Relaxed point defects in Fe3Al2Si3 (P-1)

Each is one defect in a periodic cell, named by the atoms that it adds and removes. Nearby atoms may have rearranged, and its site needn't be the most stable one. Unless it was free, the lattice is the bulk crystal's, which may come from another functional.

One interstitial H atom (Al12Fe18HSi18, net moment 1 μB), relaxed in r2SCAN with the lattice free:
49
Lattice="1.2931 4.265 6.7915 5.7468 -6.1692 -0.0314 0.8998 8.1297 -6.8477" pbc="T T T"
Al 3.081 5.978 -6.378
Fe 2.024 7.852 -5.292
Si 3.33 3.809 -4.493
Fe 5.604 2.953 -4.064
Si 4.45 0.788 -3.683
Si 3.269 6.958 -3.709
Si 6.733 1.181 -3.272
Fe 5.575 -0.984 -2.883
Fe 4.39 5.199 -2.893
Si 6.647 4.363 -2.461
Si 2.103 4.31 -2.421
Al 5.642 -3.45 -1.908
Al 4.466 2.743 -1.922
Al 3.292 8.829 -1.929
Fe 3.395 0.293 -1.638
Fe 2.221 6.469 -1.65
Si 1.052 0.142 -0.785
Si 5.626 0.088 -0.83
Si 4.452 6.28 -0.832
Fe 3.248 4.346 -0.452
Fe 2.105 10.51 -0.457
Fe 4.413 -1.845 -0.429
Al 2.389 2.141 -0.402
Al 6.945 2.127 -0.441
Fe 5.851 -4.299 0.346
Fe 4.671 1.878 0.317
Al 0.965 4.083 0.319
Al 5.533 4.098 0.267
Fe 3.475 8.049 0.328
Si 3.455 -0.054 0.7
Si 2.277 6.117 0.709
Si 6.841 6.142 0.659
Fe 5.695 -0.258 1.505
Fe 4.508 5.924 1.511
Al 4.65 -2.721 1.816
Al 3.453 3.476 1.785
Al 2.231 9.644 1.793
Si 1.251 1.879 2.344
Si 5.808 1.889 2.291
Fe 3.516 1 2.769
Fe 2.337 7.206 2.763
Si 1.179 5.038 3.155
Si 3.46 5.428 3.544
Si 4.654 -0.752 3.561
Fe 2.349 3.265 3.928
Si 4.618 2.394 4.362
Fe 5.858 -1.604 5.181
H 2.508 2.522 5.472
Al 4.851 0.205 6.401

One interstitial C atom (Al16CFe24Si24, net moment 2 μB), relaxed in r2SCAN with the lattice free:
65
Lattice="5.98 4.3127 6.7955 -2.7331 -8.5355 -13.624 -6.4253 -0.469 -20.4557" pbc="T T T"
Al -5.608 -6.865 -26.904
Si -4.293 -4.794 -26.516
Fe -6.633 -5.046 -25.695
Fe -4.186 -3.701 -24.462
Si -5.371 -5.862 -24.085
Si -3.063 -5.478 -23.679
Si -3.084 -2.276 -22.814
Al -5.339 -3.945 -22.314
Si -4.169 -6.55 -21.242
Fe -1.932 -2.28 -20.867
Al -2.824 -4.513 -20.826
Fe -5.124 -4.78 -20.087
Al -4.247 -2.569 -20.091
Si -2.866 -0.524 -19.712
Fe -4.081 -6.874 -18.897
Fe -5.255 -0.736 -18.911
Al -1.737 -3.16 -18.625
Si -3.968 -4.731 -18.105
Fe -2.884 0.503 -17.663
Fe -1.665 -5.61 -17.646
Si -4.005 -1.59 -17.28
Si -1.701 -1.224 -16.857
Fe -2.871 -3.382 -16.48
Si -0.562 -4.218 -16.019
Si -1.813 1.896 -16.04
Al -2.783 -5.841 -15.495
Al -3.963 0.337 -15.496
Fe -0.441 -2.066 -15.251
Si -2.812 -2.295 -14.429
Fe -0.613 1.949 -14.05
Fe 0.588 -4.172 -14.042
Al -1.462 -0.27 -14.008
Fe -2.593 -6.685 -13.26
Al -1.712 -4.459 -13.289
Fe -3.765 -0.539 -13.256
Si -0.342 -2.412 -12.901
Fe -2.733 -2.645 -12.058
Al 0.82 -5.056 -11.803
Al -0.377 1.116 -11.821
Si -1.456 -6.639 -11.263
Si -2.585 -0.475 -11.295
Fe -0.257 -1.303 -10.864
Si -1.365 -3.456 -10.522
Si 0.887 -3.074 -10.056
Fe -0.303 -5.267 -9.681
Fe -1.506 0.897 -9.671
Si 0.807 0.044 -9.218
Al -1.407 -1.504 -8.693
Fe 2.059 -3.969 -8.431
Fe 0.924 2.198 -8.447
Si -0.144 -4.217 -7.563
Al 1.082 -2.124 -7.203
Fe 1.965 0.082 -7.241
Al -0.348 -0.191 -6.479
Fe -1.21 -2.405 -6.439
Si 0.992 1.847 -6.092
Al 2.101 -0.776 -4.994
Si -0.154 -2.447 -4.489
Si -0.072 0.786 -3.696
Si 2.37 1.381 -3.192
Fe 0.759 -1.148 -2.918
C 2.194 -0.236 -2.19
Fe 3.75 0.479 -1.6
Si 0.946 0.037 -0.768
Al 2.46 2.119 -0.319

One interstitial Ag atom (AgAl16Fe24Si24, net moment 1 μB), relaxed in r2SCAN with the lattice free:
65
Lattice="5.901 4.2976 6.8365 -2.5934 -8.5896 -13.7441 -6.3242 -0.477 -20.5872" pbc="T T T"
Al -5.438 -6.886 -27.185
Si -4.111 -4.864 -26.739
Fe -6.475 -5.059 -25.865
Fe -4.103 -3.773 -24.71
Si -5.247 -5.925 -24.248
Si -2.941 -2.095 -23.173
Al -5.555 -3.918 -22.59
Ag -3.159 -4.233 -22.262
Si -4.032 -6.603 -21.416
Fe -1.822 -2.35 -20.968
Al -4.136 -2.616 -20.338
Fe -5.036 -4.837 -20.208
Al -2.644 -4.854 -20.093
Si -2.819 -0.59 -19.852
Fe -3.925 -6.934 -19.035
Fe -5.171 -0.785 -19.029
Al -1.513 -3.095 -18.67
Si -3.971 -4.798 -18.078
Fe -1.564 -5.651 -17.819
Fe -2.781 0.518 -17.775
Si -3.908 -1.614 -17.372
Si -1.639 -1.225 -16.946
Fe -2.777 -3.41 -16.564
Si -0.493 -4.287 -16.153
Si -1.731 1.966 -16.168
Al -2.696 -5.88 -15.616
Al -3.893 0.336 -15.561
Fe -0.385 -2.115 -15.358
Si -2.746 -2.333 -14.525
Fe 0.669 -4.247 -14.169
Fe -0.569 1.95 -14.174
Al -1.426 -0.327 -14.013
Fe -2.49 -6.743 -13.375
Al -1.617 -4.514 -13.41
Fe -3.65 -0.563 -13.31
Si -0.28 -2.493 -12.979
Fe -2.608 -2.676 -12.149
Al -0.347 1.004 -11.965
Al 0.893 -5.117 -11.924
Si -1.313 -6.722 -11.41
Si -2.544 -0.516 -11.337
Fe -0.251 -1.378 -10.9
Si -1.402 -3.51 -10.498
Si -0.32 2.822 -10.304
Si 0.895 -3.173 -10.146
Fe -0.221 -5.298 -9.77
Fe -1.504 0.852 -9.737
Si 0.771 -0.012 -9.214
Al -1.441 -1.598 -8.737
Fe 2.138 -4.011 -8.518
Fe 0.919 2.124 -8.482
Si -0.247 -4.234 -7.655
Fe 1.985 -0.002 -7.288
Al 1.099 -2.215 -7.229
Al -0.341 -0.219 -6.572
Fe -1.196 -2.438 -6.478
Si 1.128 1.676 -6.077
Al 2.188 -0.852 -5.047
Si -0.046 -2.396 -4.518
Si -0.112 0.788 -3.661
Si 2.194 1.155 -3.276
Fe 1.013 -0.98 -2.898
Fe 3.405 0.366 -1.608
Si 1.066 0.074 -0.801
Al 2.392 2.108 -0.329

One interstitial Na atom (Al16Fe24NaSi24, net moment 1 μB), relaxed in r2SCAN with the lattice free:
65
Lattice="5.8514 4.2993 6.8064 -2.5233 -8.5905 -13.727 -6.2081 -0.4432 -20.5727" pbc="T T T"
Al -5.269 -6.85 -27.06
Si -3.817 -4.939 -26.595
Fe -6.277 -4.956 -25.799
Fe -3.923 -3.746 -24.59
Si -5.051 -5.837 -24.167
Si -2.747 -5.478 -23.793
Si -2.867 -2.33 -22.939
Al -5.063 -3.923 -22.375
Si -3.877 -6.545 -21.309
Fe -1.696 -2.27 -20.971
Al -2.553 -4.523 -20.879
Al -3.988 -2.539 -20.231
Fe -4.842 -4.777 -20.138
Si -2.654 -0.503 -19.796
Fe -3.728 -6.99 -18.98
Fe -4.973 -0.711 -18.924
Al -1.505 -3.14 -18.721
Si -3.667 -4.794 -18.188
Fe -1.41 -5.587 -17.729
Fe -2.638 0.601 -17.717
Si -3.773 -1.541 -17.306
Si -1.488 -1.183 -16.931
Fe -2.627 -3.31 -16.551
Si -0.397 -4.15 -16.112
Si -1.645 2.003 -15.992
Al -2.472 -5.853 -15.511
Al -3.815 0.393 -15.531
Fe -0.26 -2.031 -15.309
Si -2.616 -2.282 -14.433
Fe 0.759 -4.198 -14.131
Fe -0.454 1.982 -14.058
Al -1.306 -0.248 -14.003
Fe -2.306 -6.764 -13.289
Al -1.528 -4.466 -13.336
Fe -3.596 -0.46 -13.274
Si -0.172 -2.411 -12.914
Fe -2.477 -2.499 -12.072
Al 1.006 -5.157 -11.935
Al -0.198 1.116 -11.837
Si -1.246 -6.686 -11.289
Si -2.458 -0.366 -11.29
Fe -0.142 -1.341 -10.754
Si -1.339 -3.484 -10.446
Si 1.011 -3.335 -10.306
Fe -0.195 -5.301 -9.69
Fe -1.385 0.999 -9.681
Si 0.953 0.297 -9.405
Al -1.657 -1.457 -8.792
Fe 2.138 -3.948 -8.418
Al 0.778 -1.869 -8.448
Fe 1.027 2.292 -8.445
Si -0.119 -4.196 -7.591
Fe 2.035 0.028 -7.389
Al -0.22 -0.173 -6.614
Fe -1.085 -2.392 -6.477
Al 1.263 -2.408 -6.206
Si 1.127 1.826 -6.086
Na 2.355 -0.629 -4.75
Si -0.101 -2.402 -4.231
Si 0.006 0.744 -3.576
Si 2.245 1.32 -3.114
Fe 0.975 -1.069 -2.626
Fe 3.473 0.304 -1.592
Si 1.087 0.093 -0.707
Al 2.433 2.111 -0.251

One interstitial Cu atom (Al16CuFe24Si24, net moment 1 μB), relaxed in r2SCAN with the lattice free:
65
Lattice="5.8891 4.2704 6.8121 -2.5882 -8.5431 -13.6904 -6.3219 -0.4694 -20.5079" pbc="T T T"
Al -5.418 -6.83 -27.111
Si -4.09 -4.819 -26.627
Fe -6.453 -5.014 -25.781
Fe -4.059 -3.734 -24.577
Si -5.221 -5.882 -24.172
Si -2.894 -5.645 -23.909
Si -2.948 -2.2 -23.049
Al -5.449 -3.891 -22.485
Cu -3.155 -4.23 -22.179
Si -3.999 -6.5 -21.362
Fe -1.826 -2.346 -20.932
Al -4.114 -2.583 -20.36
Fe -4.995 -4.766 -20.174
Al -2.621 -4.783 -20.106
Si -2.801 -0.578 -19.771
Fe -3.857 -6.91 -18.997
Fe -5.134 -0.752 -18.968
Al -1.496 -3.072 -18.609
Si -3.937 -4.771 -18.048
Fe -1.533 -5.607 -17.752
Fe -2.762 0.55 -17.715
Si -3.887 -1.605 -17.336
Si -1.624 -1.189 -16.882
Fe -2.763 -3.373 -16.516
Si -0.469 -4.249 -16.1
Si -1.725 1.945 -16.099
Al -2.67 -5.832 -15.572
Al -3.965 0.311 -15.523
Fe -0.375 -2.086 -15.307
Si -2.717 -2.288 -14.479
Fe 0.69 -4.212 -14.131
Fe -0.558 1.963 -14.126
Al -1.399 -0.295 -13.967
Al -1.586 -4.461 -13.385
Fe -2.461 -6.687 -13.329
Fe -3.63 -0.529 -13.264
Si -0.239 -2.452 -12.932
Fe -2.594 -2.645 -12.099
Al 0.926 -5.053 -11.877
Al -0.299 1.053 -11.91
Si -1.292 -6.663 -11.367
Si -2.516 -0.475 -11.301
Fe -0.268 -1.339 -10.858
Si -1.372 -3.481 -10.476
Si 0.921 -3.112 -10.117
Fe -0.243 -5.269 -9.715
Fe -1.473 0.9 -9.699
Si 0.79 0.03 -9.201
Al -1.413 -1.559 -8.717
Fe 2.139 -3.986 -8.48
Fe 0.938 2.186 -8.454
Si -0.22 -4.194 -7.641
Fe 2.007 0.025 -7.278
Al 1.119 -2.181 -7.221
Al -0.316 -0.197 -6.59
Fe -1.174 -2.419 -6.47
Si 1.13 1.69 -6.057
Al 2.215 -0.825 -5.033
Si -0.027 -2.365 -4.502
Si -0.102 0.773 -3.656
Si 2.202 1.146 -3.262
Fe 1.039 -0.98 -2.889
Fe 3.436 0.3 -1.624
Si 1.074 0.093 -0.817
Al 2.419 2.1 -0.339
